Crystal record: Ni12Mg3Sn (P4/mmm)

This crystal was built from Ni12Zn3Sn (P4/mmm; itself a constructed crystal) by replacing Zn by Mg.

PBEsol: plane-wave DFT (VASP), gave the structure
MACE-MPA-0: machine-learned potential, relaxed for itself
r2SCAN: meta-GGA DFT (VASP), at the PBEsol geometry

Computing times, on virtual CPUs of a shared Intel Xeon server
Method | k-points | One run
PBEsol (VASP) | 9×9×2 | not given
r2SCAN (VASP) | 9×9×2 | not given
MACE-MPA-0 | n/a | under 1 s on 1 CPU
PBEsol+DMFT (w2dynamics) | 10×10×2 | 19 min on 16 CPUs
One run is the wall time to compute the 16-atom cell from scratch, at fixed geometry with those k-points, plus any analysis of its bands, orbitals and charges, which differs between methods. DMFT's k-points and times are for primitive cells, which can have fewer atoms, and one run covers its bands and all the iterations of its loop.

The density of states is a broadened average over interpolated bands, and can be 20% or more from the value at the Fermi level itself. The spins were started parallel, and another order may lie lower.

{"space_group": "P4/mmm (No. 123)", "abc_angstrom": [3.631, 3.631, 14.389], "angles": [90, 90, 90], "sites": [["Ni", "1a", 0, 0, 0], ["Ni", "1b", 0, 0, 0.5], ["Ni", "2g", 0, 0, 0.2473], ["Ni", "4i", 0, 0.5, 0.1236], ["Ni", "4i", 0, 0.5, 0.3713], ["Mg", "1c", 0.5, 0.5, 0], ["Mg", "2h", 0.5, 0.5, 0.2472], ["Sn", "1d", 0.5, 0.5, 0.5]]}

At 0 K, MACE-MPA-0 finds no imaginary vibration in a supercell of 64 atoms.

Formation energy (eV/atom): PBEsol gives −0.090, MACE-MPA-0 gives −0.097
Spin moment per atom (μB): PBEsol gives 0.24, r2SCAN gives 0.28
Volume per atom (Å³): PBEsol gives 11.85, MACE-MPA-0 gives 12.40
Bulk modulus (GPa): MACE-MPA-0 gives 142
Density of states within 0.4 eV of E_F (states/eV per atom): PBEsol gives 1.14, r2SCAN gives 0.74

It has no band gap in PBEsol, and the states at the Fermi level are mainly Ni d. Dynamical mean-field theory (PBEsol+DMFT in w2dynamics; U = 8.5 eV and J = 0.93 eV on Ni d) describes the paramagnet at 600 K. Such results depend on U and J. The paramagnet is a Fermi liquid. It has a mass enhancement of 1.9 and no large unscreened d moment.